Relaxed surfaces of NCsO2W2F14 (Pa-3)

Miller indices refer to the conventional cell with roughly a = 10.6 Å. A slab's termination, or an adsorbate's site, needn't be the most stable one. Unless it was free, the lattice is the bulk crystal's, which may come from another functional.

A (110) slab (8 Cs, 112 F, 8 N, 16 O and 16 W atoms), relaxed in r2SCAN+rVV10 with the first 74 atoms held:
160
Lattice="10.6261 0 0 0 15.0276 0 0 0 31.4329" pbc="T T F"
F 6.742 10.811 12.51
F 3.921 11.705 12.535
F 1.582 12.155 12.46
F 9.569 3.244 12.831
O 9.982 7.514 12.927
F 3.731 5.135 12.954
F 4.256 2.75 13.325
F 1.392 5.06 13.404
F 1.428 9.942 13.379
F 7.621 1.866 13.467
N 0 0 13.838
Cs 5.313 0 13.838
O 9.982 0.911 13.838
W 8.017 3.69 13.838
W 2.704 3.757 13.771
F 6.933 5.223 13.838
N 0 7.514 13.838
Cs 5.313 7.514 13.838
F 3.693 9.805 13.838
W 2.609 11.338 13.838
F 8.584 13.033 13.812
O 0.644 14.117 13.838
F 2.042 1.995 13.864
W 7.922 11.271 13.905
F 3.006 13.162 14.209
F 9.198 5.085 14.298
F 9.234 9.968 14.272
F 6.37 12.277 14.351
O 0.644 7.514 14.749
F 6.895 9.893 14.722
F 1.057 11.784 14.845
F 6.705 3.323 15.141
F 9.044 2.873 15.216
F 3.885 4.216 15.166
F 1.62 3.757 15.304
F 3.271 11.245 15.6
F 3.006 7.143 15.704
F 8.319 11.642 15.729
F 8.584 7.539 15.833
F 6.933 0 16.129
F 3.731 0.884 16.217
F 1.392 0.434 16.292
F 9.198 14.568 16.266
F 6.37 7.001 16.588
F 1.582 8.892 16.711
O 5.957 11.271 16.684
F 1.057 6.507 17.082
F 3.885 13.699 17.135
F 8.319 5.623 17.224
F 3.921 8.817 17.161
W 2.609 7.514 17.528
W 2.704 0.067 17.595
F 7.355 1.762 17.569
O 4.669 2.846 17.595
Cs 0 3.757 17.595
N 5.313 3.757 17.595
O 5.957 4.668 17.595
F 3.271 5.751 17.621
W 7.922 7.447 17.595
F 9.006 8.98 17.595
Cs 0 11.271 17.595
N 5.313 11.271 17.595
F 1.62 13.562 17.595
W 8.017 0 17.662
F 2.308 1.891 17.966
F 6.705 13.725 18.029
F 9.569 1.007 18.108
F 6.742 8.842 18.054
O 4.669 11.271 18.506
F 9.044 13.65 18.479
F 4.256 0.513 18.602
F 9.234 7.08 18.898
F 1.428 7.973 18.923
F 6.895 6.629 18.973
F 3.19 14.857 8.21
F 8.734 0.021 8.411
F 6.471 7.187 8.849
F 3.696 8.372 8.799
F 8.598 6.262 8.93
F 1.349 8.454 9.152
F 6.487 14.468 9.202
O 6.374 3.883 9.37
F 1.434 1.251 9.475
F 8.407 2.007 9.515
F 1.076 14.002 9.586
F 3.667 1.527 9.944
F 7.215 9.107 9.887
F 3.154 13.057 9.874
F 3.696 6.215 9.961
Cs 0.084 11.226 9.959
W 2.681 14.934 9.985
W 7.938 0.239 10.079
Cs 0.003 3.848 10.124
O 4.802 10.693 10.078
F 8.629 13.478 10.118
N 5.63 3.808 10.202
F 1.402 6.418 10.198
W 7.727 7.319 10.223
F 9.389 8.21 10.177
W 2.71 7.789 10.27
N 5.256 11.638 10.464
F 6.523 1.393 10.631
F 2.534 9.633 10.778
O 5.75 12.572 10.823
F 6.425 6.141 10.94
O 4.861 3.734 11.003
F 4.371 8.169 11.139
F 4.173 14.659 11.125
F 9.431 0.569 11.163
F 8.79 6.086 11.262
F 1.859 0.108 11.663
F 7.284 14.504 11.701
F 2.309 3.393 11.947
F 7.555 8.038 11.973
F 7.36 3.769 12.071
F 2.199 7.597 12.08
F 9.01 11.265 12.362
F 3.697 7.52 19.071
F 7.512 11.188 19.353
F 2.047 15.015 19.362
F 7.622 0.364 19.486
F 2.242 10.747 19.46
F 1.971 4.28 19.732
F 7.172 3.649 19.77
F 3.477 12.698 20.17
F 4.118 3.188 20.269
F 9.486 4.125 20.308
F 9.684 10.615 20.294
O 10.174 0.023 20.43
F 1.112 12.644 20.493
O 0.437 6.213 20.61
F 7.847 9.151 20.655
F 1.21 2.364 20.802
N 10.569 7.146 20.969
W 8.023 10.995 21.163
W 2.414 11.466 21.21
F 6.715 12.366 21.234
N 0.317 14.976 21.231
F 3.316 5.307 21.315
F 4.076 10.574 21.256
Cs 5.316 14.936 21.309
W 2.625 3.518 21.354
W 7.994 3.851 21.448
O 10.115 8.092 21.355
F 8.98 2.23 21.489
Cs 5.397 7.559 21.474
F 1.902 9.678 21.546
F 9.01 12.57 21.472
F 8.467 5.727 21.559
F 6.389 4.783 21.847
F 3.093 1.75 21.918
F 6.747 2.506 21.958
O 1.061 14.901 22.063
F 1.174 4.316 22.231
F 6.662 10.331 22.281
F 3.285 12.523 22.503
F 9.009 10.412 22.634
F 1.158 11.597 22.584
F 3.421 3.736 23.022
F 8.503 3.928 23.223

A (110) slab (8 Cs, 112 F, 8 N, 16 O and 16 W atoms), relaxed in r2SCAN+rVV10 with the first 72 atoms held:
160
Lattice="10.6261 0 0 0 15.0276 0 0 0 31.3042" pbc="T T F"
F 9.006 3.757 12.372
F 6.742 3.297 12.51
F 3.921 4.191 12.535
F 1.582 4.641 12.46
F 9.569 10.758 12.831
O 9.982 0 12.927
F 3.731 12.649 12.954
F 4.256 10.264 13.325
F 1.428 2.428 13.379
F 1.392 12.574 13.404
F 7.621 9.38 13.467
N 0 0 13.838
Cs 5.313 0 13.838
F 3.693 2.291 13.838
W 2.609 3.824 13.838
F 8.584 5.519 13.812
O 0.644 6.603 13.838
N 0 7.514 13.838
Cs 5.313 7.514 13.838
O 9.982 8.425 13.838
W 8.017 11.204 13.838
W 2.704 11.271 13.771
F 6.933 12.737 13.838
W 7.922 3.757 13.905
F 2.042 9.508 13.864
F 3.006 5.648 14.209
F 9.234 2.454 14.272
F 9.198 12.599 14.298
F 6.37 4.764 14.351
O 0.644 0 14.749
F 6.895 2.379 14.722
F 1.057 4.27 14.845
F 6.705 10.837 15.141
F 9.044 10.386 15.216
F 3.885 11.73 15.166
F 1.62 11.271 15.304
F 3.271 3.731 15.6
F 8.319 4.128 15.729
F 3.006 14.656 15.704
F 8.584 0.026 15.833
F 6.933 7.514 16.129
F 3.731 8.398 16.217
F 9.198 7.054 16.266
F 1.392 7.948 16.292
F 6.37 14.514 16.588
F 1.582 1.378 16.711
O 5.957 3.757 16.684
F 3.885 6.185 17.135
F 1.057 14.021 17.082
F 3.921 1.303 17.161
F 8.319 13.137 17.224
W 2.609 0 17.528
F 9.006 1.466 17.595
Cs 0 3.757 17.595
N 5.313 3.757 17.595
F 1.62 6.048 17.595
W 2.704 7.581 17.595
F 7.355 9.276 17.569
O 4.669 10.36 17.595
Cs 0 11.271 17.595
N 5.313 11.271 17.595
O 5.957 12.181 17.595
F 3.271 13.265 17.621
W 7.922 14.96 17.595
W 8.017 7.514 17.662
F 6.705 6.211 18.029
F 2.308 9.405 17.966
F 6.742 1.328 18.054
F 9.569 8.521 18.108
O 4.669 3.757 18.506
F 9.044 6.136 18.479
F 4.256 8.027 18.602
F 3.259 7.313 8.344
O 6.16 9.999 8.603
F 8.793 7.54 8.767
F 6.587 14.768 8.904
F 3.438 0.662 8.976
F 8.838 14.289 9.037
F 1.134 0.781 9.232
F 6.509 6.929 9.333
F 7.442 11.701 9.325
N 6.101 10.886 9.362
F 1.574 8.732 9.637
F 1.035 6.493 9.695
Cs 0.024 3.712 9.833
F 3.049 5.379 9.814
O 4.45 2.954 9.898
F 8.384 5.532 9.993
Cs 10.517 11.393 9.988
F 6.946 1.681 10.149
W 2.715 7.278 10.106
O 5.358 11.354 10.122
N 5.094 3.82 10.189
F 3.187 13.581 10.19
F 3.788 8.801 10.268
W 7.975 7.363 10.421
W 7.719 14.985 10.365
W 2.419 0.208 10.482
F 9.263 1.07 10.507
O 5.766 4.668 10.463
F 8.868 9.026 10.561
F 0.926 14.085 10.724
F 2.24 2.071 10.892
F 6.671 8.567 11.03
F 6.331 13.988 11.102
F 4.136 0.592 11.23
F 4.153 6.755 11.239
F 8.713 13.65 11.297
F 9.425 7.002 11.601
F 7.085 6.386 11.813
F 1.91 7.501 11.8
F 2.277 10.905 11.979
F 7.368 11.284 12.116
F 7.634 0.62 12.2
F 2.142 0.107 12.376
F 1.404 0.508 18.918
F 9.237 14.597 18.927
F 6.9 14.145 19.01
F 3.663 0.007 19.103
F 2.059 7.454 19.394
F 7.633 7.881 19.516
F 7.105 11.157 19.835
F 1.833 12.187 19.829
F 6.848 4.049 19.917
F 1.961 3.107 20.053
F 4.226 11.888 20.111
O 0.38 5.586 20.343
F 9.318 3.675 20.393
N 10.531 6.593 20.454
F 3.383 4.844 20.638
O 10.088 7.606 20.62
O 10.467 1.351 20.736
F 7.854 1.919 20.687
F 9.388 10.293 20.66
F 4.404 2.661 20.782
F 1.615 9.964 20.768
N 0.292 0.342 20.895
Cs 5.254 7.146 21.147
F 3.9 9.811 21.059
F 8.777 12.787 21.082
O 0.674 14.345 21.127
W 2.785 11.352 21.235
W 7.984 11.168 21.449
Cs 5.372 14.988 21.41
W 7.758 3.635 21.501
F 8.372 5.469 21.529
F 2.373 1.468 21.716
W 2.898 3.335 21.701
F 3.086 13.179 21.734
F 7.181 9.568 21.897
F 6.329 4.636 22.234
F 1.225 11.759 22.229
F 6.558 12.086 22.182
F 1.146 3.498 22.31
F 6.827 2.453 22.643
F 9.016 3.457 22.845
F 3.064 4.777 22.895
F 3.465 11.128 22.953
F 3.838 2.6 23.134
F 8.82 11.134 23.078

A (111) slab (8 Cs, 112 F, 8 N, 16 O and 16 W atoms), relaxed in r2SCAN+rVV10 with the first 70 atoms held:
160
Lattice="15.0276 0 0 7.5138 13.0143 0 0 0 30.1373" pbc="T T F"
F 15.399 1.377 12.564
F 11.296 1.653 12.633
F 3.297 2.405 12.633
F 7.948 8.956 12.633
F 8.521 12.004 12.564
F 21.164 12.647 12.564
F 17.318 5.661 13.308
F 11.271 8.2 13.308
F 16.494 12.168 13.308
F 6.629 1.673 13.402
F 10.264 4.905 13.402
F 5.648 6.437 13.402
W 0 0 13.824
W 7.447 0.039 13.934
W 11.271 6.43 13.934
W 3.824 6.546 13.934
F 12.649 5.119 14.008
F 19.298 8.395 14.008
F 13.137 12.515 14.008
F 8.842 1.268 14.241
F 4.191 4.723 14.241
F 9.508 7.024 14.241
F 1.762 0.487 14.282
F 13.725 1.283 14.282
O 15.028 8.676 14.325
F 7.054 11.245 14.282
F 17.456 7.245 14.991
F 12.574 7.289 14.991
F 15.053 11.495 14.991
O 4.668 1.643 15.069
O 11.271 3.221 15.069
O 6.603 8.15 15.069
F 15.541 3.613 15.229
F 7.514 4.338 15.179
F 10.386 10.763 15.229
F 19.156 11.652 15.229
N 3.757 2.169 15.44
N 11.271 2.169 15.44
N 7.514 8.676 15.44
N 15.028 8.676 15.44
F 0 0 15.702
F 7.001 0.725 15.652
F 10.9 5.7 15.652
F 4.641 6.589 15.652
O 11.271 1.117 15.812
O 2.846 2.695 15.812
O 8.425 9.202 15.812
F 15.002 5.857 15.89
F 12.599 10.108 15.89
F 17.482 10.063 15.89
F 8.817 3.055 16.599
F 13.699 3.07 16.64
F 5.751 3.851 16.599
F 7.973 6.108 16.599
O 15.028 8.676 16.556
F 20.547 10.329 16.64
F 10.837 12.63 16.64
W 15.095 4.299 16.947
F 16.919 4.837 16.873
F 10.758 8.958 16.873
W 11.204 10.806 16.947
W 18.785 10.923 16.947
F 17.407 12.233 16.873
W 7.514 4.338 17.056
F 15.912 2.665 17.479
F 9.38 10.916 17.479
F 19.791 12.448 17.479
F 13.562 5.185 17.573
F 18.785 9.152 17.573
F 12.737 11.692 17.573
O 14.384 1.386 8.749
F 11.579 2.231 8.971
F 3.739 2.985 9.007
F 7.72 8.376 8.984
F 15.161 8.557 8.99
N 14.647 0.708 9.603
O 3.919 5.902 9.73
N 18.954 7.017 9.783
O 18.965 8.134 9.755
F 1.708 2.076 9.997
F 12.17 0.204 10.21
F 16.488 7.169 10.337
F 16.675 9.853 10.255
F 9.628 2.656 10.446
F 6.439 7.007 10.433
F 7.398 10.346 10.398
O 22.472 12.993 10.385
F 5.108 1.645 10.55
F 13.503 8.813 10.559
F 9.39 9.103 10.635
W 11.294 1.839 10.765
W 3.441 2.453 10.768
W 7.601 8.513 10.836
W 15.353 8.636 10.844
F 10.024 0.465 10.945
F 3.111 0.604 11.022
F 13.221 2.076 10.982
F 2.412 4.045 10.975
F 11.565 3.647 11.188
F 4.712 3.831 11.2
F 8.593 6.988 11.313
F 5.856 8.963 11.44
F 14.641 7.279 11.94
F 14.864 10.094 11.922
F 11.781 6.279 12.15
F 18.793 6.996 12.101
F 14.585 12.747 12.138
Cs 7.553 4.258 12.189
Cs 11.361 10.895 12.201
Cs 14.786 4.297 12.301
F 16.636 8.575 12.285
Cs 18.808 10.862 12.324
F 11.398 2.975 18.204
F 6.692 8.409 18.156
F 4.742 1.468 18.272
F 7.16 2.964 18.313
F 8.9 4.712 18.295
F 6.523 5.335 18.326
Cs 7.575 0.1 18.509
Cs 3.878 6.304 18.513
Cs 11.139 6.625 18.622
F 16.128 7.532 18.602
F 3.338 3.267 18.655
F 11.322 10.293 18.737
Cs 7.549 12.975 18.682
F 15.482 4.652 18.768
F 18.24 11.075 18.76
F 10.426 1.065 19.022
F 15.468 9.866 18.955
F 2.898 0.419 19.272
F 13.378 2.38 19.303
F 8.715 8.203 19.315
F 13.844 8.19 19.258
F 6.073 10.458 19.331
W 3.842 1.919 19.881
W 11.602 2.238 19.936
W 7.072 8.922 19.935
F 5.249 8.343 20.093
F 8.306 10.329 20.088
W 15.501 8.409 20.16
F 11.12 4.007 20.282
F 12.276 0.473 20.368
F 5.616 1.616 20.396
F 1.985 2.359 20.382
F 14.915 6.689 20.764
F 17.075 7.572 20.796
F 4.146 3.472 20.902
F 7.253 7.354 20.91
F 16.54 9.788 20.996
N 15.983 4.316 21.092
O 16.937 4.896 21.058
N 18.431 11.522 21.105
O 17.552 12.213 21.095
F 10.265 1.901 21.211
O 14.995 3.807 21.212
O 19.302 10.827 21.18
F 3.626 1.023 21.501
F 12.573 2.582 21.522
F 14.375 8.957 21.517
F 6.674 9.591 21.647
